Relaxed structures: Pmc21 AlInN2(010) [wurtzite (10-10)] on Fm-3m Li2O(111)

1 cell of AlInN2(010) on 2 of Li2O(111), with [100] along [10-1]; the film is strained by +4.1% and −1.8% in the plane and −0.4% along its normal. The learned potential PET-MAD placed the film on the substrate, for up to three pairs of terminations. DFT then relaxed up to 6 Å on each side of the interface, with the rest of the substrate held and the rest of the film rigid, and the same atoms of each slab alone.

The interface (8 Al, 8 In, 28 Li, 16 N and 14 O atoms), relaxed in r2SCAN+rVV10:
74
Lattice="3.2277 0 0 0 5.5906 0 0 0 53.76" pbc="T T F"
Li 0.002 1.861 7.024
Li 1.616 4.657 7.024
O 1.616 2.794 7.651
O 0.003 5.589 7.651
Li 1.618 0.932 8.31
Li 0.004 3.727 8.31
Li 1.614 2.793 9.621
Li 0 5.588 9.621
O 1.619 0.931 10.279
O 0.005 3.726 10.279
Li 0.001 1.862 10.925
Li 1.615 4.657 10.925
Li 1.614 0.932 12.231
Li 0 3.727 12.231
O 0 1.864 12.89
O 1.614 4.659 12.89
Li 0 0 13.548
Li 1.614 2.795 13.548
Li 0 1.864 14.866
Li 1.614 4.659 14.866
O 0 0 15.525
O 1.614 2.795 15.525
Li 1.614 0.932 16.184
Li 0 3.727 16.184
Li 0 0 17.502
Li 1.614 2.795 17.502
O 1.614 0.932 18.16
O 0 3.727 18.16
Li 0 1.864 18.819
Li 1.614 4.659 18.819
Li 1.614 0.92 20.133
Li 0 3.74 20.133
O 0 1.891 20.822
O 1.614 4.637 20.767
Li 3.227 0.044 21.437
Li 1.614 2.758 21.415
Li 1.613 4.642 22.694
Li 3.227 1.875 23.045
O 3.227 5.566 23.276
O 1.613 2.858 23.816
Li 1.613 0.559 24.198
Li 3.227 4.03 24.293
N 1.613 0.367 26.099
In 1.613 2.488 26.059
Al 3.227 5.453 26.909
N 3.227 3.507 27.007
N 3.227 0.744 28.615
Al 3.227 2.655 28.743
N 1.613 3.239 29.595
In 1.613 5.453 29.686
In 1.613 2.657 31.688
N 1.612 0.439 31.768
Al 3.225 5.457 32.637
N 3.227 3.531 32.79
N 3.227 0.735 34.318
Al 3.227 2.66 34.47
N 1.613 3.233 35.339
In 1.613 5.452 35.42
In 1.613 2.657 37.427
N 1.612 0.439 37.507
Al 3.225 5.457 38.376
N 3.227 3.531 38.529
N 3.227 0.735 40.057
Al 3.227 2.66 40.209
N 1.613 3.233 41.079
In 1.613 5.452 41.16
N 1.614 0.454 43.234
In 1.614 2.678 43.174
Al 0 5.457 44.051
N 0.001 3.547 44.271
N 0.001 0.721 45.793
Al 0.002 2.643 46.028
In 1.614 5.209 46.611
N 1.615 3.176 46.803

The strained slab of Pmc21 AlInN2(010) [wurtzite (10-10)] alone (8 Al, 8 In and 16 N atoms), relaxed in r2SCAN+rVV10:
32
Lattice="3.2277 0 0 0 5.5906 0 0 0 34.56" pbc="T T F"
N 1.612 0.397 6.898
In 1.612 2.441 7.067
Al 3.226 5.456 7.665
N 3.226 3.53 7.907
N 3.226 0.76 9.435
Al 3.226 2.668 9.641
N 1.612 3.257 10.467
In 1.612 5.479 10.521
In 1.613 2.666 12.545
N 1.612 0.448 12.625
Al 3.226 5.465 13.494
N 0 3.54 13.647
N 3.227 0.744 15.175
Al 3.227 2.669 15.327
N 1.613 3.242 16.197
In 1.613 5.461 16.278
In 1.613 2.666 18.285
N 1.612 0.448 18.364
Al 3.226 5.465 19.233
N 0 3.54 19.386
N 3.227 0.744 20.915
Al 3.227 2.669 21.066
N 1.613 3.242 21.936
In 1.613 5.461 22.017
In 1.615 2.687 24.031
N 1.614 0.463 24.091
Al 0.001 5.465 24.908
N 0.001 3.556 25.128
N 0.001 0.729 26.65
Al 0.003 2.652 26.885
In 1.614 5.218 27.468
N 1.616 3.185 27.66
